Relaxed structures: P63/mmc Ti(0001) on P63/mmc Co(0001)

3 cells of Ti(0001) on 4 of Co(0001), with [01-10] along [11-20]; the film is strained by −2.8% and −2.8% in the plane and +1.7% along its normal. The learned potential PET-MAD placed the film on the substrate, for up to three pairs of terminations. DFT then relaxed up to 6 Å on each side of the interface, with the rest of the substrate held and the rest of the film rigid, and the same atoms of each slab alone.

The interface (Co24Ti15), relaxed in r2SCAN+rVV10:
39
Lattice="4.9325 0 0 -2.4663 4.2717 0 0 0 34.56" pbc="T T F"
Co 0 1.424 6.599
Co 2.466 1.424 6.599
Co -1.233 3.56 6.599
Co 1.233 3.56 6.599
Co 1.233 0.712 8.6
Co 3.699 0.712 8.6
Co 0 2.848 8.6
Co 2.466 2.848 8.6
Co 0 1.424 10.602
Co 2.466 1.424 10.602
Co -1.233 3.56 10.602
Co 1.233 3.56 10.602
Co 1.241 0.709 12.567
Co 3.702 0.709 12.569
Co 0.01 2.841 12.569
Co 2.475 2.848 12.568
Co -0.018 1.395 14.629
Co 2.453 1.463 14.632
Co -1.195 3.563 14.629
Co 1.234 3.564 14.627
Co 1.243 0.718 16.616
Co 3.615 0.715 16.609
Co 0.048 2.768 16.602
Co 2.521 2.935 16.608
Ti -0.355 0.721 18.798
Ti 2.071 2.126 18.792
Ti -0.389 3.595 18.793
Ti 2.906 0.721 21.095
Ti 0.444 2.146 21.093
Ti -2.025 3.564 21.094
Ti -0.376 0.727 23.496
Ti 2.091 2.151 23.496
Ti -0.376 3.575 23.496
Ti 2.911 0.722 25.888
Ti 0.445 2.146 25.888
Ti -2.021 3.57 25.888
Ti -0.378 0.721 28.099
Ti 2.089 2.145 28.099
Ti -0.377 3.569 28.099

The strained slab of P63/mmc Ti(0001) alone (Ti15), relaxed in r2SCAN+rVV10:
15
Lattice="4.9325 0 0 -2.4663 4.2717 0 0 0 22.4" pbc="T T F"
Ti -0.36 0.722 6.583
Ti 2.106 2.146 6.583
Ti -0.36 3.57 6.583
Ti 2.929 0.725 8.783
Ti 0.463 2.149 8.783
Ti -2.003 3.572 8.783
Ti -0.356 0.728 11.196
Ti 2.11 2.152 11.196
Ti -0.356 3.576 11.196
Ti 2.93 0.723 13.588
Ti 0.464 2.147 13.588
Ti -2.002 3.571 13.588
Ti -0.358 0.722 15.799
Ti 2.108 2.145 15.799
Ti -0.358 3.569 15.799
